Relaxed structures: Y3Si5 on Cd2SeTe(110)

The contact is strained to fit the semiconductor's face, in one or more orientations, and the learned potential PET-MAD chose the terminations. DFT then relaxed each cell, with the semiconductor's middle held.

A periodic cell with two interfaces (Cd28Se19Si32Te16Y24), relaxed in r2SCAN:
119
Lattice="0 6.3242 0 -13.5023 0 0 -0.3322 2.3908 36.551" pbc="T T T"
Te -11.252 1.581 0
Te -6.751 1.581 0
Te -2.25 1.581 0
Cd -9.002 6.213 0
Cd -4.501 6.213 0
Cd 0 6.213 0
Cd -11.252 3.273 2.25
Cd -6.751 3.273 2.25
Cd -2.25 3.273 2.25
Se -13.502 4.744 2.25
Se -9.002 4.744 2.25
Se -4.501 4.744 2.25
Te -11.252 1.581 4.5
Te -6.751 1.581 4.5
Te -2.25 1.581 4.5
Cd -13.502 6.213 4.5
Cd -9.002 6.213 4.5
Cd -4.501 6.213 4.5
Se -4.583 4.486 6.495
Cd -2.259 3.236 6.75
Cd -11.149 3.416 6.676
Se -13.506 4.737 6.666
Cd -6.864 3.075 6.913
Se -8.909 4.849 6.901
Cd -13.555 6.57 8.515
Te -11.232 1.831 8.961
Cd -4.599 5.317 8.961
Te -6.29 1.253 9.137
Te -2.15 2.035 9.237
Cd -8.9 6.446 9.2
Se -7.321 3.935 11.044
Cd -2.904 5.686 10.997
Se -0.128 5.817 11.151
Y -13.134 2.347 11.392
Y -4.718 2.859 11.5
Te -9.596 6.827 12.154
Y -6.694 6.113 12.545
Se -2.032 3.343 12.569
Si -11.098 3.273 13.377
Si -4.019 6.719 13.371
Y -8.179 2.964 13.599
Y -1.251 6.076 13.812
Si -5.062 4.308 14.126
Si -12.171 1.166 14.188
Si -5.563 1.917 14.281
Si -12.293 4.976 14.547
Y -2.86 2.8 15.144
Y -9.63 5.944 15.064
Si -6.953 5.036 15.358
Si -0.23 1.955 15.703
Si -7.272 1.067 15.758
Si -0.581 4.33 16.023
Y -4.418 6.205 16.246
Y -11.155 3.022 16.372
Si -8.373 3.552 16.658
Si -1.628 6.713 16.787
Y -5.649 3.031 17.219
Y -12.375 6.195 17.352
Si -9.531 7.387 17.645
Si -2.777 4.246 17.687
Si -3.104 1.887 17.937
Si -9.808 5.037 17.921
Y -7.177 5.962 18.419
Y -0.435 2.802 18.534
Si -4.546 5.076 19.024
Si -11.257 1.877 19.09
Si -4.89 7.436 19.308
Si -11.58 4.234 19.351
Y -8.698 3.013 19.708
Y -1.984 6.209 19.718
Si -5.961 3.554 20.175
Si -12.72 6.714 20.278
Y -3.213 3.047 20.659
Y -9.928 6.152 20.708
Si -0.301 4.279 21.031
Si -7.052 7.405 21.025
Si -7.355 5.063 21.382
Si -0.638 1.939 21.465
Y -11.492 2.806 21.913
Y -4.743 5.96 21.859
Si -8.752 1.816 22.547
Si -2.045 5.032 22.496
Si -2.449 7.354 22.628
Si -9.014 4.141 22.756
Y -6.277 2.955 23.095
Y -13.059 6.117 23.184
Si -3.65 3.78 23.546
Si -10.358 6.909 23.684
Y -0.993 2.915 24.317
Se -11.96 3.921 24.379
Y -7.607 6.068 24.384
Se -5.29 7.439 25.111
Y -2.931 5.957 25.206
Se -9.777 6.756 25.918
Se -0.426 6.969 25.852
Te -7.13 4.178 27.138
Te -2.53 3.861 27.435
Cd -4.994 2.444 27.615
Cd -9.397 2.532 27.639
Te -11.631 4.145 27.633
Cd -13.573 2.28 28.013
Cd -7.099 5.577 29.657
Cd -2.639 5.595 29.724
Se -4.861 7.129 29.737
Se -9.235 7.203 29.804
Cd -11.442 5.709 29.862
Se -0.355 6.967 30.007
Cd -9.334 2.28 32.051
Cd -4.833 2.28 32.051
Cd -0.332 2.28 32.051
Te -11.584 3.971 32.051
Te -7.083 3.971 32.051
Te -2.583 3.971 32.051
Cd -11.584 5.664 34.301
Cd -7.083 5.664 34.301
Cd -2.583 5.664 34.301
Se -9.334 7.134 34.301
Se -4.833 7.134 34.301
Se -0.332 7.134 34.301

A periodic cell with two interfaces (Cd33Se19Si40Te16Y32), relaxed in r2SCAN:
140
Lattice="4.5008 6.3242 0 -9.0015 6.3242 0 -0.6122 0.0043 42.9727" pbc="T T T"
Te -2.25 1.58 0
Cd -4.501 6.213 0
Cd 0 6.213 0
Te -6.751 7.905 0
Te -2.25 7.905 0
Cd -4.501 12.537 0
Cd -2.25 3.273 2.25
Cd 2.25 3.273 2.25
Se -4.501 4.744 2.25
Se 0 4.744 2.25
Cd -2.25 9.598 2.25
Se -4.501 11.068 2.25
Te -2.25 1.58 4.5
Cd -4.501 6.213 4.5
Cd 0 6.213 4.5
Te -6.751 7.905 4.5
Te -2.25 7.905 4.5
Cd -4.501 12.537 4.5
Se -4.506 4.628 6.623
Se -0.002 4.666 6.713
Se -4.516 11.053 6.714
Cd -6.713 9.514 6.848
Cd -2.29 9.542 6.808
Cd -2.27 3.172 6.855
Cd -0.074 6.626 8.442
Cd -0.036 0.283 8.532
Cd -4.462 5.745 9.008
Te -2.354 8.033 9.148
Te -6.666 7.907 9.171
Te -2.303 1.686 9.285
Cd -4.035 4.301 11.369
Y -4.545 7.77 11.426
Cd -1.313 3.047 12.228
Te -3.844 10.375 12.649
Se -2.428 6.511 12.712
Cd -1.041 8.814 12.832
Se -6.333 7.315 13.629
Se 1.847 6.233 13.705
Y 0.007 0.38 14.825
Y 2.339 3.633 14.854
Y -0.72 5.71 14.927
Y -2.961 2.472 14.968
Y -6.064 4.724 14.997
Y -3.76 7.866 15.008
Si -0.302 3.04 15.847
Si -3.407 5.169 15.954
Si -1.084 8.338 15.952
Si -4.154 10.493 16.067
Si -7.636 8.185 17.032
Si 3.131 5.376 17.067
Si -1.84 4.097 17.238
Si -5.004 6.33 17.211
Si 0.531 7.181 17.2
Si -2.592 9.399 17.327
Y -4.473 3.596 18.233
Y -2.235 6.744 18.221
Y -1.476 1.552 18.404
Y 0.707 4.625 18.4
Y -7.485 5.656 18.43
Y -5.183 8.886 18.422
Si 3.376 5.191 19.421
Si -7.843 8.333 19.408
Si -4.628 6.069 19.632
Si 0.135 7.461 19.632
Si -2.11 4.301 19.681
Si -2.302 9.176 19.74
Si -0.401 3.101 20.711
Si 1.825 6.277 20.699
Si -6.31 7.247 20.707
Si -4.051 10.408 20.707
Y -8.987 6.755 21.706
Y -6.734 9.919 21.707
Y -2.939 2.51 21.913
Y -6.024 4.684 21.916
Y -0.691 5.675 21.908
Y -3.784 7.838 21.911
Si -3.358 5.174 22.824
Si -1.109 8.336 22.798
Si -0.127 2.899 23.135
Si 2.092 6.092 23.098
Si -6.593 7.445 23.138
Si -4.31 10.588 23.112
Si -1.805 4.096 24.178
Si -4.905 6.25 24.183
Si 0.415 7.254 24.196
Si -2.626 9.418 24.191
Y -4.467 3.585 25.232
Y -2.242 6.764 25.208
Y -1.508 1.489 25.432
Y 0.782 4.66 25.384
Y -7.497 5.68 25.395
Y -5.199 8.869 25.382
Si -7.841 8.346 26.332
Si -1.949 4.257 26.541
Si -4.741 6.107 26.547
Si -5.654 11.503 26.508
Si 0.23 7.328 26.58
Si -2.416 9.297 26.578
Si -0.318 3.086 27.767
Si -6.345 7.285 27.751
Si -4.078 10.395 27.786
Si 1.818 6.23 27.98
Y -3.094 2.719 28.585
Y -3.634 7.719 28.742
Y -8.98 6.714 28.774
Y -5.977 4.636 28.855
Y -0.847 5.665 28.859
Y -6.653 9.887 28.902
Se -3.455 5.192 29.95
Se -1.018 8.334 30.023
Cd -0.534 2.542 30.736
Cd -6.823 7.185 30.835
Y 1.537 6.816 31.187
Se -5.26 11.542 31.433
Cd -4.596 8.893 31.475
Se -0.306 4.956 31.746
Te -2.902 8.034 33.796
Te -2.882 1.773 33.894
Te -7.358 7.961 33.863
Cd -0.634 6.326 34.038
Cd 3.861 6.288 33.98
Cd -5.104 6.609 34.68
Cd 1.623 3.252 36.167
Se -0.595 4.788 36.221
Cd -2.955 9.557 36.154
Se -5.15 11.092 36.207
Cd -2.79 3.308 36.259
Se -5.127 4.628 36.345
Cd -5.113 6.217 38.473
Cd -0.612 6.217 38.473
Te -7.363 7.909 38.473
Te -2.863 7.909 38.473
Te 1.638 7.909 38.473
Cd -5.113 12.542 38.473
Cd -2.863 3.278 40.723
Cd 1.638 3.278 40.723
Se -5.113 4.748 40.723
Se -0.612 4.748 40.723
Cd -2.863 9.602 40.723
Se -5.113 11.072 40.723

A periodic cell with two interfaces (Cd28Se19Si32Te15Y25), relaxed in r2SCAN:
119
Lattice="0 6.3242 0 -13.5023 0 0 1.6615 1.3173 36.9377" pbc="T T T"
Te -11.252 1.581 0
Te -6.751 1.581 0
Te -2.25 1.581 0
Cd -9.002 6.213 0
Cd -4.501 6.213 0
Cd 0 6.213 0
Cd -11.252 3.273 2.25
Cd -6.751 3.273 2.25
Cd -2.25 3.273 2.25
Se -9.001 4.744 2.25
Se -4.501 4.744 2.25
Se 0 4.744 2.25
Te -11.252 1.581 4.5
Te -6.751 1.581 4.5
Te -2.25 1.581 4.5
Cd -9.002 6.213 4.5
Cd -4.501 6.213 4.5
Cd 0 6.213 4.5
Se -8.992 4.708 6.638
Se -4.474 4.649 6.67
Se -0.023 4.672 6.688
Cd -11.233 3.25 6.798
Cd -6.786 3.241 6.808
Cd -2.207 3.168 6.871
Cd -4.484 6.563 8.419
Cd -8.978 6.31 8.786
Cd -0.143 6.293 8.773
Te -11.325 1.555 9.043
Te -6.728 1.672 9.148
Te -2.314 1.698 9.322
Se -9.415 4.398 10.505
Se -0.504 4.961 11.188
Y -11.444 5.982 11.524
Cd -5.829 2.465 11.832
Se -5.876 5.206 12.449
Y -1.671 0.839 12.554
Se -12.618 1.871 12.7
Y -8.372 4.069 13.013
Si -4.24 1.361 13.667
Y -0.233 4.061 14.018
Si -11.085 4.661 13.975
Y -6.949 0.829 14.209
Si -2.779 2.966 14.533
Si -2.786 5.344 14.59
Si -9.549 6.135 14.691
Si -9.497 2.111 14.767
Y -5.358 4.128 15.24
Y -12.117 0.974 15.368
Si -1.257 1.918 15.932
Si -7.97 5.05 15.988
Si -0.989 5.916 16.108
Si -7.659 2.724 16.221
Y -3.843 0.875 16.564
Y -10.553 4.01 16.67
Si 0.174 3.414 17.033
Si -6.567 6.622 17.05
Y -2.57 4.015 17.535
Y -9.305 0.841 17.612
Si -5.463 2.784 17.911
Si -12.182 5.95 17.995
Si -11.883 1.962 18.246
Si -5.127 5.115 18.168
Y -1.038 1.046 18.825
Y -7.785 4.199 18.823
Si -3.702 1.982 19.318
Si -10.44 5.143 19.412
Si -3.389 5.95 19.57
Si -10.126 2.766 19.656
Y -6.257 0.833 19.971
Y 0.497 4.007 20.048
Si -2.267 3.487 20.485
Si -9.019 6.69 20.556
Y -5.024 3.977 20.948
Y -11.781 0.843 21.064
Si -7.895 2.781 21.4
Si -1.125 5.963 21.442
Si -0.867 1.971 21.704
Si -7.579 5.128 21.69
Y -3.486 1.068 22.135
Y -10.216 4.204 22.188
Si -6.14 1.959 22.758
Si 0.636 5.172 22.886
Si -5.766 5.944 22.913
Si 0.841 2.859 23.003
Y -8.628 0.884 23.444
Y -1.974 4.074 23.408
Si -4.607 3.255 23.866
Si -11.156 6.222 24.083
Y -7.346 4.023 24.397
Y -0.615 7.16 24.438
Y -5.36 0.951 25.381
Y -11.542 3.525 25.466
Se -2.879 5.962 25.571
Se -7.861 6.21 26.116
Se -12.179 6.148 26.278
Te -0.548 2.984 27.59
Te -5.094 2.87 27.803
Te -9.576 3.089 27.84
Cd -2.719 1.164 27.895
Cd -7.416 1.312 28.318
Cd -11.779 1.456 28.442
Cd -5.034 4.523 30.139
Cd -0.665 4.463 30.055
Se -2.828 6.046 30.148
Cd -9.626 4.61 30.194
Se -11.916 5.977 30.31
Se -7.319 5.958 30.319
Cd -11.841 1.206 32.438
Cd -7.34 1.206 32.438
Cd -2.839 1.206 32.438
Te -9.59 2.898 32.438
Te -5.09 2.898 32.438
Te -0.589 2.898 32.438
Cd -9.59 4.591 34.688
Cd -5.09 4.591 34.688
Cd -0.589 4.591 34.688
Se -11.841 6.061 34.688
Se -7.34 6.061 34.688
Se -2.839 6.061 34.688
